Relaxed structures from a DFT study of these cases:
- HfCl4 adsorbed on a full inhibitor layer of acetylacetone (enol) (bound by Hacac + OH* → C5H7O2* + H2O; 4.1 per nm²) on amorphous MoO3 with 4.1 OH per nm² (a model of molybdenum's native oxide)
- the reaction [C5H7O2]* + HfCl4 → Cl* + [C5H7O2]HfCl3* at a full inhibitor layer of acetylacetone (enol) (bound by Hacac + OH* → C5H7O2* + H2O; 4.1 per nm²) on amorphous MoO3 with 4.1 OH per nm² (a model of molybdenum's native oxide)
- HfCl4 adsorbed on a full inhibitor layer of acetylacetone (enol) (bound by Hacac + OH* → C5H7O2* + H2O; 4.1 per nm²), less one molecule per cell, on amorphous MoO3 with 4.1 OH per nm² (a model of molybdenum's native oxide)
- the reaction O-H* + HfCl4 → O-HfCl3* + HCl at a full inhibitor layer of acetylacetone (enol) (bound by Hacac + OH* → C5H7O2* + H2O; 4.1 per nm²), less one molecule per cell, on amorphous MoO3 with 4.1 OH per nm² (a model of molybdenum's native oxide)
- the reaction [C5H7O2]* + HfCl4 → Cl* + [C5H7O2]HfCl3* at a full inhibitor layer of acetylacetone (enol) (bound by Hacac + OH* → C5H7O2* + H2O; 4.1 per nm²), less one molecule per cell, on amorphous MoO3 with 4.1 OH per nm² (a model of molybdenum's native oxide)

They can include metastable forms and reference structures, such as a clean host or a free molecule. Learned potentials proposed many of the starting structures, and made any amorphous part.

A slab (C25Cl4H36HfMo24O80), relaxed in r2SCAN+rVV10 with the first 43 atoms held:
170
Lattice="13 0 0 -6.5 11.2583 0 0 0 32.5" pbc="T T F"
O -2.151 4.494 6
O -0.95 9.185 7.229
O 8.567 1.091 7.396
Mo -2.117 4.834 7.626
O -1.539 6.527 7.747
O 6.435 5.624 7.984
O 9.152 5.327 8.115
O -0.499 4.087 8.322
O 10.257 3.019 8.43
O 5.813 8.746 8.506
O 2.169 2.164 8.592
O 3.189 4.625 8.637
Mo -1.074 8.255 8.609
O 0.763 7.199 8.722
Mo 8.963 1.84 8.828
O 2.924 8.847 8.979
O 7.749 3.328 9.081
Mo 7.602 5.463 9.164
O -2.623 8.65 9.317
O 4.824 2.537 9.488
Mo 2.947 3.269 9.6
O 0.022 9.267 9.84
O 9.829 0.616 9.915
O -0.38 1.605 9.937
O 7.693 7.056 9.885
Mo 1.635 8.255 9.87
Mo -0.291 3.282 9.985
O -5.095 9.765 10.029
O 7.378 1.193 10.089
Mo 6.277 8.704 10.109
O -2.503 11.09 10.23
Mo 6.331 2.698 10.397
O 1.331 3.843 10.587
O 6.424 4.612 10.554
O -1.199 6.78 10.633
O 5.244 7.024 10.683
O 5.21 9.742 10.908
Mo -3.538 9.984 10.949
O 9.081 5.018 10.977
O -1.529 3.874 11.064
O 2.178 7.141 11.236
O 3.85 4.557 11.278
O 2.118 9.838 11.312
O 3.02 2.078 11.436
Mo 9.009 0.253 11.637
O 9.159 2.429 11.629
Mo 4.902 5.772 11.914
O 5.955 2.441 12.049
O -2.664 8.63 12.04
Mo 9.697 4.025 12.239
Mo -1.519 7.2 12.261
O -4.114 10.908 12.347
O 7.458 8.322 12.352
O 10.288 0.197 12.716
O 0.102 7.707 12.796
O 7.519 0.569 12.859
O 0.716 1.985 12.875
O -2.159 5.68 12.908
O 6.151 5.22 13.032
Mo 2.681 1.674 13.076
O 3.899 6.685 13.118
Mo 1.997 7.099 13.228
O 11.155 3.048 13.531
O 4.443 0.834 13.576
O 8.589 4.198 13.577
O 3.072 3.058 13.948
O 1.484 5.648 13.927
Mo 6.192 1.207 13.957
Mo 7.477 8.195 14.081
Mo -0.467 2.271 14.253
O 2.129 8.3 14.416
O 6.398 2.873 14.607
O 7.847 6.518 14.621
O 5.905 8.52 14.577
O -1.854 7.615 14.711
O 1.691 0.723 14.77
Mo 7.006 4.746 14.957
O -4.312 9.324 15.043
O 6.464 0.276 15.336
O 0.248 3.375 15.285
O 11.776 0.933 15.353
O 5.578 5.308 15.687
O -1.92 5.165 15.858
H 2.593 5.927 16.134
Mo -4.306 10.887 16.068
Mo -1.7 6.793 16.22
O 3.806 0.033 16.302
O 7.977 4.359 16.298
O 0.269 6.662 16.373
O 6.689 10.214 16.503
O 3.965 9.919 16.624
H 3.331 7.448 16.704
H 5.652 2.11 16.814
Mo 5.186 11.044 16.835
C 2.561 6.701 16.898
O -3.535 7.133 16.936
C 1.209 7.336 16.946
O 1.383 1.276 17.158
H 5.008 3.701 17.303
O -1.328 8.654 17.289
H 7.155 8.159 17.413
H 6.916 6.42 17.545
O 10.33 1.304 17.592
C 1.006 8.534 17.61
C 5.439 2.761 17.656
H 1.565 3.765 17.717
C -0.25 9.149 17.73
H -0.759 11.187 17.706
H 2.765 6.241 17.872
C 7.39 7.285 18.02
H 1.876 9.052 17.988
C 8.862 7.051 18.069
O -4.246 10.196 18.059
O 7.665 2.225 18.231
O 9.898 3.903 18.243
C 1.701 1.731 18.302
H 4.701 2.266 18.299
C 6.664 3.022 18.447
O -1.382 6.218 18.381
C -0.365 10.469 18.426
C 1.268 3.137 18.561
H 0.175 3.177 18.59
O 5.622 11.083 18.716
Mo 9.543 2.357 18.751
H 0.588 10.821 18.814
H 6.973 7.415 19.019
C -4.021 10.831 19.136
H -1.095 10.385 19.236
C 2.354 0.96 19.269
C -3.508 6.738 19.26
H 4.854 11.256 19.27
C -2.169 6.309 19.35
H 1.667 3.529 19.495
C 6.685 3.983 19.452
H 5.826 4.633 19.538
O 9.063 0.555 19.918
H -3.001 9.194 20.033
O 11.091 2.335 20.069
H 2.574 1.408 20.23
H 8.895 6.751 20.161
C -3.687 9.989 20.327
O 8.651 3.21 20.514
C 7.633 3.975 20.479
C -1.658 5.853 20.693
H -0.569 5.887 20.703
H -4.607 9.507 20.672
H -1.978 4.817 20.842
H 2.609 9.284 20.854
C 9.504 0.097 21.009
H -3.275 10.581 21.141
H 0.457 1.744 21.21
C 11.356 1.704 21.16
Cl 5.838 1.164 21.53
H -2.065 6.455 21.508
C 2.354 10.109 21.525
H 1.27 10.219 21.483
H 6.597 5.52 21.585
C 10.601 0.665 21.684
Cl 3.524 4.153 21.727
C 7.428 4.825 21.696
C -0.371 2.128 21.814
H -0.295 3.216 21.815
H 8.346 5.373 21.912
H 2.671 9.861 22.536
H 10.935 0.211 22.606
H 7.25 4.176 22.559
H -0.281 1.738 22.825
Hf 4.412 2.361 22.869
Cl 2.7 0.987 23.568
Cl 5.537 3.108 24.737
